Relaxed surfaces of Sr6HfO8 (Fm-3m)

Miller indices refer to the conventional cell with roughly a = 10.2 Å. A slab's termination, or an adsorbate's site, needn't be the most stable one. Unless it was free, the lattice is the bulk crystal's, which may come from another functional.

A (100) slab (3 Hf, 24 O and 18 Sr atoms), relaxed in r2SCAN with the first 15 atoms held:
45
Lattice="7.1647 0 0 0 7.1647 0 0 0 28.4733" pbc="T T F"
O 3.582 3.582 12.766
O 3.582 0 13.174
Sr 1.791 1.791 13.174
Sr 5.374 1.791 13.174
O 0 3.582 13.174
Sr 1.791 5.374 13.174
Sr 5.374 5.374 13.174
O 0 0 13.582
Hf 0 0 15.707
Sr 3.582 0 15.707
O 1.503 1.503 15.707
O 5.662 1.503 15.707
Sr 0 3.582 15.707
O 1.503 5.662 15.707
O 5.662 5.662 15.707
O 0 0 7.964
O 3.582 0 8.193
Sr 1.751 1.751 8.177
Sr 5.414 1.751 8.177
O 0 3.582 8.193
Sr 1.751 5.414 8.177
Sr 5.414 5.414 8.177
O 3.582 3.582 8.487
O 2.083 2.083 10.633
O 5.082 2.083 10.633
Hf 3.582 3.582 10.626
O 2.083 5.082 10.633
O 5.082 5.082 10.633
Sr 3.582 0 10.65
Sr 0 3.582 10.65
O 0 0 17.823
Sr 1.764 1.764 18.249
Sr 5.401 1.764 18.249
Sr 1.764 5.401 18.249
Sr 5.401 5.401 18.249
O 3.582 0 18.304
O 0 3.582 18.304
O 3.582 3.582 18.514
Hf 3.582 3.582 20.493
O 2.121 2.121 20.69
O 5.044 2.121 20.69
O 2.121 5.044 20.69
O 5.044 5.044 20.69
Sr 3.582 0 20.889
Sr 0 3.582 20.889

A (111) slab (4 Hf, 32 O and 24 Sr atoms), relaxed in r2SCAN:
60
Lattice="7.1647 0 0 0 12.4097 0 0 0 27.0999" pbc="T T F"
Sr 0.129 2.114 7.952
Sr 5.426 5.372 7.951
Sr 5.084 11.238 8.007
O 6.87 0.111 8.968
O 5.693 3.318 9.138
O 3.791 6.099 9.231
O 7.063 5.897 9.422
O 1.465 3.084 9.454
O 5.175 9.584 9.504
O 3.655 12.139 9.503
O 2.07 9.524 9.596
Sr 1.846 7.237 10.24
Sr 3.51 4.093 10.527
Hf 0.013 4.164 10.647
Sr 0.078 10.366 10.622
Sr 1.813 0.918 10.652
Sr 5.344 7.329 10.679
Hf 3.543 10.314 10.698
Sr 5.355 1.004 10.751
O 7.116 2.414 11.84
O 5.654 4.934 11.816
O 1.504 4.978 11.757
O 3.641 8.622 11.887
O 2.11 11.243 11.944
O 5.121 11.275 11.945
O 0.045 8.291 12.042
O 3.535 2.055 12.098
Sr 1.743 3.048 13.546
Sr 0.049 6.247 13.459
Sr 1.863 9.21 13.525
Sr 5.325 3.157 13.554
Sr 5.446 9.405 13.575
Sr 3.632 12.367 13.641
O 7.118 4.15 15.002
O 3.628 10.324 15.058
O 1.538 7.339 15.154
O 5.693 7.371 15.156
O 0.059 9.993 15.213
O 5.086 1.227 15.343
O 2.071 1.271 15.284
O 3.533 3.791 15.26
Sr 1.773 5.201 16.349
Sr 5.395 5.287 16.448
Hf 7.125 8.3 16.402
Sr 1.761 11.286 16.421
Hf 3.595 2.04 16.453
Sr 3.66 8.249 16.478
Sr 7.093 2.112 16.573
Sr 5.428 11.378 16.86
O 5.652 9.091 17.504
O 5.047 3.12 17.646
O 0.073 6.476 17.597
O 1.592 9.03 17.596
O 3.481 0.307 17.678
O 0.209 0.106 17.869
O 2.111 2.887 17.962
O 3.288 6.094 18.132
Sr 1.844 0.833 19.149
Sr 3.712 4.091 19.148
Sr 1.501 7.377 19.093

A (210) slab (5 Hf, 40 O and 30 Sr atoms), relaxed in r2SCAN with the first 29 atoms held:
75
Lattice="10.1324 0 0 -5.0662 11.3284 0 0 0 26.1426" pbc="T T F"
O 5.066 4.167 11.281
Sr 2.533 4.531 11.463
Sr 7.599 4.531 11.463
O -2.533 10.196 11.463
Sr 0 10.196 11.463
O 2.533 10.196 11.463
Sr 5.066 10.196 11.463
O 0 4.896 11.646
O 5.066 1.315 12.231
Sr 2.533 1.133 12.596
Sr 7.599 1.133 12.596
O -2.125 6.797 12.596
Hf 0 6.797 12.596
O 2.125 6.797 12.596
O 0 0.951 12.961
O 0 8.698 13.547
Sr 0 3.399 13.729
O 2.533 3.399 13.729
Sr 5.066 3.399 13.729
O 7.599 3.399 13.729
Sr -2.533 9.063 13.729
Sr 2.533 9.063 13.729
O 5.066 9.427 13.911
O 0 5.847 14.497
Hf 0 0 14.862
O 2.125 0 14.862
O 8.007 0 14.862
Sr -2.533 5.664 14.862
Sr 2.533 5.664 14.862
O 0 3.701 7.993
O -3.107 9.173 8.075
O 3.107 9.173 8.075
Sr 2.364 3.454 8.157
Sr 7.768 3.454 8.157
Hf 5.066 9.272 8.379
O 5.066 3.315 8.466
Sr 0 5.687 9.199
O 5.066 11.013 9.189
Sr -2.417 11.273 9.155
Sr 2.417 11.273 9.155
O 2.547 5.56 9.269
Sr 5.066 5.559 9.259
O 7.585 5.56 9.269
O 5.066 0.308 9.465
O 5.066 8.111 9.966
O 2.93 2.224 10.22
Hf 5.066 2.242 10.245
O 7.202 2.224 10.22
Sr -2.466 7.878 10.184
Sr 2.466 7.878 10.184
O 0 7.771 10.662
O 5.066 5.529 15.146
O 0 1.875 15.873
Sr 0 7.94 16.11
Sr 2.522 2.313 16.151
Sr 7.61 2.313 16.151
O -2.557 7.851 16.157
O 2.557 7.851 16.157
Sr 5.066 7.995 16.151
O 5.066 2.658 16.401
O 5.066 10.386 16.792
Hf 5.066 4.684 16.925
O 3.003 4.567 17.007
O 7.129 4.567 17.007
Sr -2.414 10.258 17.006
Sr 2.414 10.258 17.006
O 0 10.26 17.205
O 5.066 6.33 18.095
O 0 6.663 18.146
Sr 0 1.03 18.181
O 2.497 0.982 18.166
O 7.635 0.982 18.166
Sr 5.066 1.015 18.272
Sr -2.321 6.41 18.264
Sr 2.321 6.41 18.264

A (311) slab (8 Hf, 64 O and 48 Sr atoms), relaxed in r2SCAN with the first 46 atoms held:
120
Lattice="12.4097 0 0 4.1366 13.7194 0 0 0 27.6202" pbc="T T F"
O 12.743 2.072 11.642
O 13.61 4.949 11.642
O 14.811 8.931 11.642
O 15.679 11.809 11.642
Hf 2.068 3.118 12.283
Sr 8.273 3.118 12.283
Sr 3.102 6.548 12.283
Sr 9.307 6.548 12.283
Hf 4.137 9.978 12.283
Sr 10.341 9.978 12.283
Sr 5.171 13.408 12.283
Sr 11.376 13.408 12.283
O 2.936 1.287 12.923
O 3.804 4.165 12.923
O 5.004 8.146 12.923
O 5.872 11.024 12.923
O 10.341 4.365 13.046
O 12.41 11.225 13.046
O 9.141 0.986 13.415
O 11.209 7.845 13.415
Sr 5.171 2.183 13.81
Sr 11.376 2.183 13.81
Sr 12.41 5.612 13.81
Sr 7.239 9.042 13.81
Sr 13.444 9.042 13.81
Sr 14.478 12.472 13.81
O 1.201 3.38 14.205
O 3.269 10.239 14.205
O 0 0 14.574
O 2.068 6.86 14.574
O 6.538 0.201 14.697
O 7.405 3.079 14.697
O 8.606 7.06 14.697
O 9.474 9.938 14.697
Sr 2.068 1.247 15.338
Hf 8.273 1.247 15.338
Sr 3.102 4.677 15.338
Sr 9.307 4.677 15.338
Sr 4.137 8.107 15.338
Hf 10.341 8.107 15.338
Sr 5.171 11.537 15.338
Sr 11.376 11.537 15.338
O 10.008 2.294 15.978
O 11.209 6.276 15.978
O 12.077 9.153 15.978
O 13.277 13.135 15.978
Sr 10.676 2.403 7.767
Sr 5.476 5.786 7.76
Sr 12.775 9.255 7.776
O 13.889 7.301 8.15
O 11.686 0.508 8.26
O 12.445 3.604 8.577
O 6.553 3.963 8.611
O 7.401 6.715 8.605
O 14.543 10.458 8.567
O 9.579 13.651 8.743
O 8.727 10.637 8.762
Sr 7.222 1.419 9.181
Sr 1.164 1.553 9.246
Sr 1.748 5.184 9.162
Sr 9.325 8.393 9.18
Sr 3.879 12.099 9.155
Sr 3.173 8.486 9.33
Hf 10.181 11.874 9.411
Hf 8.191 4.997 9.465
O 9.161 3.175 9.628
O 11.32 9.997 9.626
O 4.26 6.174 9.768
O 9.87 6.001 9.958
O 11.962 12.871 9.984
O 6.084 13.107 10.096
O 2.958 2.892 10.365
O 5.04 9.658 10.386
Sr 7.115 10.957 10.559
Sr 4.054 0.577 10.666
Sr 5.072 3.987 10.736
Sr 11.39 4.074 10.694
Sr 13.432 11.033 10.662
Sr 6.196 7.53 10.804
O 7.366 5.201 11.233
O 9.411 12.07 11.227
O 6.244 1.887 11.457
O 8.3 8.669 11.464
O 4.11 2.532 16.161
O 6.152 9.315 16.157
O 5.002 5.905 16.393
O 7.11 12.77 16.388
Sr 7.264 7.203 16.816
Sr 11.426 0.33 16.936
Sr 6.252 3.629 16.879
Sr 5.225 0.224 16.962
Sr 13.478 7.29 16.95
Sr 8.396 10.57 17.058
O 9.414 8.339 17.233
O 7.405 1.551 17.257
O 10.449 11.779 17.529
O 1.267 1.124 17.638
O 3.384 7.962 17.662
O 8.134 5.013 17.846
O 2.374 5.224 18.03
O 4.39 12.082 17.95
Hf 4.207 6.191 18.165
Hf 6.355 13.03 18.2
Sr 10.299 6.332 18.293
Sr 3.048 2.679 18.437
Sr 9.69 2.772 18.443
Sr 5.138 9.655 18.438
Sr 12.327 13.155 18.36
Sr 11.71 9.749 18.488
O 3.7 0.462 18.872
O 6.881 11.199 18.861
O 5.001 4.418 19.004
O 5.816 7.179 19.023
O 12.292 7.375 19.038
O 10.222 0.539 19.057
O 13.3 11.227 19.354
O 11.063 4.42 19.476
Sr 15.209 12.28 19.831
Sr 6.906 5.335 19.858
Sr 13.056 5.392 19.856
